Relaxed structures: P-3m1 PtSe2(0001) on I4/mcm Mo5Si3(110)

11 cells of PtSe2(0001) on 4 of Mo5Si3(110), with [5-4-10] along [001]; the film is strained by +3.2% and −2.5% in the plane and −0.2% along its normal. The learned potential PET-MAD placed the film on the substrate, for up to three pairs of terminations. DFT then relaxed up to 6 Å on each side of the interface, with the rest of the substrate held and the rest of the film rigid, and the same atoms of each slab alone.

The strained slab of P-3m1 PtSe2(0001) alone (33 Pt and 66 Se atoms), relaxed in r2SCAN+rVV10:
99
Lattice="-9.7839 0 0 0 -13.6239 0 0 0 26.88" pbc="T T F"
Se -6.587 -13.507 6.868
Se -0.361 -12.268 6.869
Se -3.918 -11.03 6.868
Se -7.476 -9.792 6.868
Se -1.25 -8.554 6.87
Se -4.808 -7.315 6.867
Se -8.365 -6.076 6.869
Se -2.139 -4.838 6.869
Se -5.697 -3.599 6.868
Se -9.256 -2.361 6.867
Se -3.028 -1.122 6.868
Pt -4.48 -13.113 8.172
Pt -8.039 -11.874 8.173
Pt -1.813 -10.636 8.173
Pt -5.37 -9.397 8.172
Pt -8.927 -8.159 8.173
Pt -2.702 -6.921 8.172
Pt -6.259 -5.682 8.173
Pt -0.033 -4.444 8.173
Pt -3.591 -3.204 8.172
Pt -7.15 -1.966 8.172
Pt -0.923 -0.728 8.173
Se -2.373 -12.72 9.457
Se -5.931 -11.482 9.456
Se -9.49 -10.242 9.456
Se -3.263 -9.005 9.458
Se -6.821 -7.766 9.456
Se -0.594 -6.528 9.457
Se -4.152 -5.289 9.456
Se -7.71 -4.05 9.456
Se -1.483 -2.812 9.456
Se -5.042 -1.574 9.456
Se -8.6 -0.334 9.456
Se -6.424 -13.599 12.142
Se -0.198 -12.361 12.142
Se -3.756 -11.122 12.142
Se -7.314 -9.884 12.142
Se -1.088 -8.645 12.142
Se -4.645 -7.407 12.142
Se -8.203 -6.168 12.142
Se -1.977 -4.93 12.142
Se -5.535 -3.691 12.142
Se -9.093 -2.452 12.142
Se -2.866 -1.214 12.142
Pt -4.324 -13.202 13.442
Pt -7.881 -11.963 13.442
Pt -1.655 -10.725 13.442
Pt -5.213 -9.486 13.442
Pt -8.771 -8.248 13.442
Pt -2.545 -7.009 13.442
Pt -6.103 -5.771 13.442
Pt -9.66 -4.532 13.442
Pt -3.434 -3.293 13.442
Pt -6.992 -2.055 13.442
Pt -0.766 -0.816 13.442
Se -2.222 -12.805 14.74
Se -5.779 -11.566 14.74
Se -9.337 -10.328 14.74
Se -3.111 -9.089 14.74
Se -6.669 -7.851 14.74
Se -0.443 -6.612 14.74
Se -4.001 -5.374 14.74
Se -7.558 -4.135 14.74
Se -1.332 -2.897 14.74
Se -4.89 -1.658 14.74
Se -8.448 -0.419 14.74
Se -0.044 -12.457 17.428
Se -3.602 -11.218 17.428
Se -7.159 -9.98 17.428
Se -0.933 -8.741 17.428
Se -4.491 -7.503 17.428
Se -8.049 -6.264 17.428
Se -1.823 -5.026 17.428
Se -5.38 -3.787 17.428
Se -8.938 -2.549 17.428
Se -2.712 -1.31 17.428
Se -6.27 -0.071 17.428
Pt -4.161 -13.301 18.71
Pt -7.719 -12.063 18.71
Pt -1.493 -10.824 18.71
Pt -5.051 -9.586 18.71
Pt -8.609 -8.347 18.71
Pt -2.382 -7.109 18.71
Pt -5.94 -5.87 18.71
Pt -9.498 -4.632 18.71
Pt -3.272 -3.393 18.71
Pt -6.83 -2.155 18.71
Pt -0.604 -0.916 18.71
Se -2.056 -12.908 20.013
Se -5.614 -11.669 20.013
Se -9.171 -10.431 20.013
Se -2.945 -9.192 20.013
Se -6.503 -7.954 20.013
Se -0.277 -6.715 20.013
Se -3.835 -5.477 20.013
Se -7.393 -4.238 20.013
Se -1.167 -3 20.013
Se -4.724 -1.761 20.013
Se -8.282 -0.523 20.013

The interface (80 Mo, 33 Pt, 66 Se and 48 Si atoms), relaxed in r2SCAN+rVV10:
227
Lattice="-9.7839 0 0 0 -13.6239 0 0 0 43.2" pbc="T T F"
Si -8.565 -6.812 7.524
Si -3.673 -6.812 7.524
Si -6.119 0 7.524
Si -1.227 0 7.524
Si -9.774 -10.222 8.411
Si -4.883 -10.222 8.411
Si -7.329 -3.41 8.411
Si -2.437 -3.41 8.411
Mo -7.311 -11.573 8.473
Mo -2.419 -11.573 8.473
Mo -7.362 -8.86 8.476
Mo -2.47 -8.86 8.476
Mo -9.757 -4.761 8.473
Mo -4.865 -4.761 8.473
Mo -4.916 -2.048 8.476
Mo -0.024 -2.048 8.476
Mo -9.684 -12.605 9.388
Mo -4.792 -12.605 9.388
Mo -4.989 -7.835 9.393
Mo -0.097 -7.835 9.393
Mo -7.238 -5.793 9.388
Mo -2.346 -5.793 9.388
Mo -7.435 -1.023 9.393
Mo -2.543 -1.023 9.393
Si -7.309 -12.513 10.785
Si -2.417 -12.513 10.785
Mo -8.571 -10.209 10.78
Mo -6.104 -10.226 10.776
Mo -3.679 -10.209 10.78
Mo -1.212 -10.226 10.776
Si -7.367 -7.92 10.786
Si -2.475 -7.92 10.786
Si -9.755 -5.701 10.785
Si -4.863 -5.701 10.785
Mo -8.55 -3.414 10.776
Mo -6.125 -3.397 10.78
Mo -3.658 -3.414 10.776
Mo -1.233 -3.397 10.78
Si -4.921 -1.108 10.786
Si -0.029 -1.108 10.786
Mo -4.893 -12.622 12.126
Mo -0.001 -12.622 12.126
Mo -9.783 -7.812 12.126
Mo -4.891 -7.812 12.126
Mo -7.339 -5.81 12.126
Mo -2.447 -5.81 12.126
Mo -7.337 -1 12.126
Mo -2.445 -1 12.126
Si -4.892 -10.218 13.042
Si 0 -10.218 13.042
Si -7.338 -3.406 13.042
Si -2.446 -3.406 13.042
Mo -7.338 -11.576 13.168
Mo -2.446 -11.576 13.168
Mo -7.338 -8.86 13.168
Mo -2.446 -8.86 13.168
Mo -4.892 -4.764 13.168
Mo 0 -4.764 13.168
Mo -4.892 -2.048 13.168
Mo 0 -2.048 13.168
Si -8.561 -6.812 14.17
Si -6.115 -6.812 14.17
Si -3.669 -6.812 14.17
Si -1.223 -6.812 14.17
Si -8.561 0 14.17
Si -6.115 0 14.17
Si -3.669 0 14.17
Si -1.223 0 14.17
Mo -4.892 -11.576 15.172
Mo 0 -11.576 15.172
Mo -4.892 -8.86 15.172
Mo 0 -8.86 15.172
Mo -7.338 -4.764 15.172
Mo -2.446 -4.764 15.172
Mo -7.338 -2.048 15.172
Mo -2.446 -2.048 15.172
Si -7.333 -10.22 15.293
Si -2.44 -10.221 15.299
Si -9.772 -3.41 15.299
Si -4.881 -3.403 15.296
Mo -7.327 -12.623 16.23
Mo -2.435 -12.615 16.221
Mo -7.342 -7.819 16.23
Mo -2.443 -7.831 16.218
Mo -9.766 -5.814 16.218
Mo -4.898 -5.805 16.217
Mo -9.774 -1.009 16.218
Mo -4.899 -1.001 16.234
Si -9.745 -12.503 17.549
Si -4.893 -7.946 17.547
Si -2.407 -5.718 17.513
Si -4.845 -12.502 17.576
Mo -8.549 -10.22 17.559
Mo -6.104 -10.218 17.571
Mo -3.643 -10.224 17.589
Mo -1.221 -10.219 17.59
Si -0.037 -7.936 17.586
Si -7.317 -5.68 17.573
Mo -8.568 -3.399 17.584
Mo -6.111 -3.404 17.556
Mo -3.673 -3.411 17.599
Mo -1.216 -3.419 17.57
Si -7.354 -1.131 17.576
Si -2.469 -1.119 17.558
Mo -7.232 -12.591 18.917
Mo -2.335 -12.578 18.916
Mo -7.423 -7.854 18.906
Mo -2.512 -7.847 18.929
Mo -9.688 -5.752 18.924
Mo -4.813 -5.799 18.883
Mo -4.97 -1.051 18.932
Mo -0.11 -1.034 18.897
Mo -2.48 -4.794 19.808
Mo -9.764 -11.587 19.867
Mo -4.932 -11.532 19.94
Si -7.346 -10.227 19.898
Mo -4.831 -8.827 19.877
Si -5.008 -3.451 19.942
Mo -2.451 -2.079 19.889
Si -2.393 -10.218 20.019
Mo -9.687 -8.841 19.975
Mo -7.358 -4.754 19.958
Si -9.753 -3.388 19.961
Mo -7.268 -2.002 19.96
Si -3.644 -13.581 20.718
Si -6.182 -6.789 20.714
Si -1.176 -6.805 20.724
Si -8.553 -0.042 20.709
Se -3.45 -3.577 21.859
Se -4.925 -7.712 22.445
Se -9.47 -12.42 22.523
Se -5.677 -11.286 22.48
Se -8.679 -8.754 22.531
Se -7.548 -4.996 22.593
Se -6.654 -1.421 22.58
Se -0.45 -2.559 22.729
Se -2.26 -9.968 22.817
Se -1.364 -6.272 22.949
Se -3.171 -0.071 22.954
Pt -7.249 -12.874 23.822
Pt -6.402 -9.224 23.788
Pt -5.477 -5.456 23.932
Pt -9.005 -6.691 24.014
Pt -8.095 -2.948 23.988
Pt -1.008 -0.483 24.045
Pt -3.729 -11.584 24.092
Pt -0.158 -10.337 24.062
Pt -2.807 -7.906 24.132
Pt -1.892 -4.126 24.058
Pt -4.581 -1.742 24.076
Se -7.778 -10.821 25.15
Se -6.922 -7.243 25.185
Se -5.953 -3.417 25.174
Se -8.661 -0.834 25.248
Se -5.282 -13.166 25.297
Se -4.363 -9.484 25.259
Se -3.451 -5.742 25.264
Se -1.554 -11.999 25.365
Se -0.621 -8.259 25.44
Se -9.456 -4.58 25.355
Se -2.484 -2.142 25.358
Se -2.984 -13.62 27.846
Se -9.21 -12.382 27.846
Se -5.652 -11.143 27.846
Se -2.094 -9.905 27.846
Se -8.32 -8.666 27.846
Se -4.763 -7.427 27.846
Se -1.205 -6.189 27.846
Se -7.431 -4.95 27.846
Se -3.873 -3.712 27.846
Se -0.315 -2.473 27.846
Se -6.541 -1.235 27.846
Pt -7.109 -12.779 29.145
Pt -3.551 -11.541 29.145
Pt -9.777 -10.302 29.145
Pt -6.22 -9.063 29.145
Pt -2.662 -7.825 29.145
Pt -8.888 -6.587 29.145
Pt -5.33 -5.348 29.145
Pt -1.772 -4.109 29.145
Pt -7.998 -2.871 29.145
Pt -4.441 -1.632 29.145
Pt -0.883 -0.394 29.145
Se -5.007 -13.176 30.444
Se -1.449 -11.938 30.444
Se -7.676 -10.699 30.444
Se -4.118 -9.46 30.444
Se -0.56 -8.222 30.444
Se -6.786 -6.983 30.444
Se -3.228 -5.745 30.444
Se -9.454 -4.506 30.444
Se -5.897 -3.268 30.444
Se -2.339 -2.029 30.444
Se -8.565 -0.791 30.444
Se -2.829 -13.524 33.132
Se -9.055 -12.286 33.132
Se -5.498 -11.047 33.132
Se -1.94 -9.808 33.132
Se -8.166 -8.57 33.132
Se -4.608 -7.331 33.132
Se -1.05 -6.093 33.132
Se -7.277 -4.854 33.132
Se -3.719 -3.616 33.132
Se -0.161 -2.377 33.132
Se -6.387 -1.139 33.132
Pt -6.947 -12.679 34.414
Pt -3.389 -11.441 34.414
Pt -9.615 -10.202 34.414
Pt -6.057 -8.964 34.414
Pt -2.5 -7.725 34.414
Pt -8.726 -6.487 34.414
Pt -5.168 -5.248 34.414
Pt -1.61 -4.01 34.414
Pt -7.836 -2.771 34.414
Pt -4.279 -1.533 34.414
Pt -0.721 -0.294 34.414
Se -4.841 -13.073 35.717
Se -1.284 -11.834 35.717
Se -7.51 -10.596 35.717
Se -3.952 -9.357 35.717
Se -0.394 -8.119 35.717
Se -6.62 -6.88 35.717
Se -3.062 -5.642 35.717
Se -9.289 -4.403 35.717
Se -5.731 -3.165 35.717
Se -2.173 -1.926 35.717
Se -8.399 -0.688 35.717

The interface (80 Mo, 33 Pt, 66 Se and 48 Si atoms), relaxed in r2SCAN+rVV10:
227
Lattice="-9.7839 0 0 0 -13.6239 0 0 0 40.96" pbc="T T F"
Si -9.781 -10.217 6.65
Si -4.889 -10.217 6.65
Si -7.335 -3.405 6.65
Si -2.443 -3.405 6.65
Mo -7.337 -11.441 6.855
Mo -2.445 -11.441 6.855
Mo -7.334 -8.978 6.856
Mo -2.442 -8.978 6.856
Mo -4.891 -4.629 6.855
Mo 0.001 -4.629 6.855
Mo -9.78 -2.166 6.856
Mo -4.888 -2.166 6.856
Mo -9.781 -12.566 7.714
Mo -4.889 -12.566 7.714
Mo -9.781 -7.864 7.714
Mo -4.889 -7.864 7.714
Mo -7.335 -5.754 7.714
Mo -2.443 -5.754 7.714
Mo -7.335 -1.052 7.714
Mo -2.443 -1.052 7.714
Si -7.341 -12.522 9.066
Si -2.449 -12.522 9.066
Mo -8.574 -10.215 9.061
Mo -6.102 -10.218 9.062
Mo -3.682 -10.215 9.061
Mo -1.21 -10.218 9.062
Si -7.338 -7.91 9.067
Si -2.446 -7.91 9.067
Si -4.895 -5.71 9.066
Si -0.003 -5.71 9.066
Mo -8.548 -3.406 9.062
Mo -6.128 -3.403 9.061
Mo -3.656 -3.406 9.062
Mo -1.236 -3.403 9.061
Si -4.892 -1.098 9.067
Si 0 -1.098 9.067
Mo -4.891 -12.615 10.4
Mo 0.001 -12.615 10.4
Mo -9.782 -7.818 10.399
Mo -4.89 -7.818 10.399
Mo -7.337 -5.803 10.4
Mo -2.445 -5.803 10.4
Mo -7.336 -1.006 10.399
Mo -2.444 -1.006 10.399
Mo -7.337 -11.573 11.442
Mo -2.445 -11.573 11.442
Si -4.893 -10.216 11.352
Si -0.001 -10.216 11.352
Mo -7.336 -8.861 11.443
Mo -2.444 -8.861 11.443
Mo -9.783 -4.761 11.442
Mo -4.891 -4.761 11.442
Si -7.339 -3.405 11.352
Si -2.447 -3.405 11.352
Mo -9.782 -2.049 11.443
Mo -4.89 -2.049 11.443
Si -8.561 -6.812 12.449
Si -6.115 -6.812 12.449
Si -3.669 -6.812 12.449
Si -1.223 -6.812 12.449
Si -8.561 0 12.449
Si -6.115 0 12.449
Si -3.669 0 12.449
Si -1.223 0 12.449
Mo -4.892 -11.576 13.451
Mo 0 -11.576 13.451
Mo -4.892 -8.86 13.451
Mo 0 -8.86 13.451
Mo -7.338 -4.764 13.451
Mo -2.446 -4.764 13.451
Mo -7.338 -2.048 13.451
Mo -2.446 -2.048 13.451
Si -7.338 -10.218 13.576
Si -2.446 -10.218 13.576
Si -4.892 -3.406 13.576
Si 0 -3.406 13.576
Mo -7.343 -12.623 14.487
Mo -2.444 -12.63 14.486
Mo -7.335 -7.804 14.479
Mo -2.444 -7.813 14.488
Mo -4.893 -5.819 14.482
Mo 0 -5.81 14.482
Mo -4.894 -1.004 14.482
Mo 0.001 -0.997 14.49
Si -4.895 -12.505 15.836
Mo -6.115 -10.208 15.84
Mo -3.664 -10.222 15.843
Si -2.458 -5.7 15.841
Mo -8.562 -3.407 15.848
Si -7.34 -1.12 15.848
Si -0.013 -12.501 15.858
Mo -8.56 -10.215 15.865
Mo -1.22 -10.216 15.864
Si -9.778 -7.935 15.855
Si -4.871 -7.941 15.866
Si -7.334 -5.679 15.867
Mo -6.11 -3.408 15.86
Mo -3.678 -3.404 15.857
Mo -1.222 -3.404 15.851
Si -2.43 -1.13 15.863
Mo -7.34 -12.559 17.165
Mo -2.44 -12.581 17.197
Mo -7.336 -7.858 17.169
Mo -2.432 -7.872 17.202
Mo -4.899 -5.757 17.178
Mo -0.001 -5.756 17.164
Mo -4.894 -1.059 17.163
Mo -9.774 -1.038 17.202
Mo -4.903 -11.538 18.16
Si -7.278 -10.204 18.19
Si -2.486 -10.224 18.183
Mo -2.459 -4.682 18.179
Si -9.782 -3.395 18.177
Si -4.922 -3.407 18.227
Mo -7.32 -2.081 18.202
Mo -0.019 -11.561 18.309
Mo -9.769 -8.918 18.305
Mo -4.855 -8.857 18.304
Mo -7.387 -4.745 18.347
Mo -2.44 -2.062 18.305
Si -6.094 -13.616 19.142
Si -3.688 -13.6 19.145
Si -8.563 -6.862 19.102
Si -1.231 -6.766 19.096
Si -8.543 -13.617 19.153
Si -1.228 -13.619 19.171
Si -6.127 -6.812 19.162
Si -3.672 -6.714 19.181
Se -0.128 -10.206 20.593
Se -2.096 -3.026 21.012
Se -8.126 -4.273 21.113
Se -3.967 -9.24 21.181
Se -6.469 -11.769 21.253
Se -7.308 -7.931 21.277
Se -4.685 -5.584 21.322
Se -5.644 -1.787 21.327
Se -2.885 -12.939 21.406
Se -1.17 -6.706 21.409
Se -9.148 -0.482 21.425
Pt -7.939 -10.081 22.434
Pt -1.768 -8.854 22.445
Pt -9.697 -2.688 22.446
Pt -4.417 -11.316 22.601
Pt -8.769 -6.354 22.561
Pt -2.614 -5.097 22.617
Pt -6.161 -3.878 22.633
Pt -3.489 -1.426 22.59
Pt -5.265 -7.601 22.67
Pt -7.03 -0.16 22.698
Pt -0.809 -12.551 22.761
Se -9.447 -8.51 23.744
Se -2.263 -10.85 23.807
Se -0.448 -4.687 23.818
Se -8.48 -12.049 23.876
Se -5.898 -9.7 23.875
Se -3.141 -7.215 23.937
Se -6.728 -5.956 23.919
Se -4.048 -3.478 23.878
Se -7.685 -2.26 23.91
Se -1.358 -1.207 23.867
Se -4.904 -13.396 23.958
Se -2.771 -13.039 26.444
Se -6.328 -11.8 26.444
Se -0.102 -10.562 26.444
Se -3.66 -9.323 26.444
Se -7.218 -8.085 26.444
Se -0.992 -6.846 26.444
Se -4.55 -5.608 26.444
Se -8.107 -4.369 26.444
Se -1.881 -3.131 26.444
Se -5.439 -1.892 26.444
Se -8.997 -0.654 26.444
Pt -0.67 -12.641 27.744
Pt -4.228 -11.403 27.744
Pt -7.785 -10.164 27.744
Pt -1.559 -8.926 27.744
Pt -5.117 -7.687 27.744
Pt -8.675 -6.449 27.744
Pt -2.449 -5.21 27.744
Pt -6.007 -3.972 27.744
Pt -9.564 -2.733 27.744
Pt -3.338 -1.495 27.744
Pt -6.896 -0.256 27.744
Se -4.794 -13.483 29.043
Se -8.352 -12.245 29.043
Se -2.126 -11.006 29.043
Se -5.684 -9.767 29.043
Se -9.241 -8.529 29.043
Se -3.015 -7.29 29.043
Se -6.573 -6.052 29.043
Se -0.347 -4.813 29.043
Se -3.905 -3.575 29.043
Se -7.462 -2.336 29.043
Se -1.236 -1.098 29.043
Se -2.616 -13.135 31.73
Se -6.174 -11.896 31.73
Se -9.732 -10.658 31.73
Se -3.506 -9.419 31.73
Se -7.064 -8.181 31.73
Se -0.837 -6.942 31.73
Se -4.395 -5.704 31.73
Se -7.953 -4.465 31.73
Se -1.727 -3.227 31.73
Se -5.285 -1.988 31.73
Se -8.842 -0.75 31.73
Pt -0.508 -12.741 33.013
Pt -4.065 -11.502 33.013
Pt -7.623 -10.264 33.013
Pt -1.397 -9.025 33.013
Pt -4.955 -7.787 33.013
Pt -8.513 -6.548 33.013
Pt -2.287 -5.31 33.013
Pt -5.844 -4.071 33.013
Pt -9.402 -2.833 33.013
Pt -3.176 -1.594 33.013
Pt -6.734 -0.356 33.013
Se -4.628 -13.586 34.316
Se -8.186 -12.348 34.316
Se -1.96 -11.109 34.316
Se -5.518 -9.87 34.316
Se -9.076 -8.632 34.316
Se -2.849 -7.394 34.316
Se -6.407 -6.155 34.316
Se -0.181 -4.916 34.316
Se -3.739 -3.678 34.316
Se -7.297 -2.439 34.316
Se -1.071 -1.201 34.316
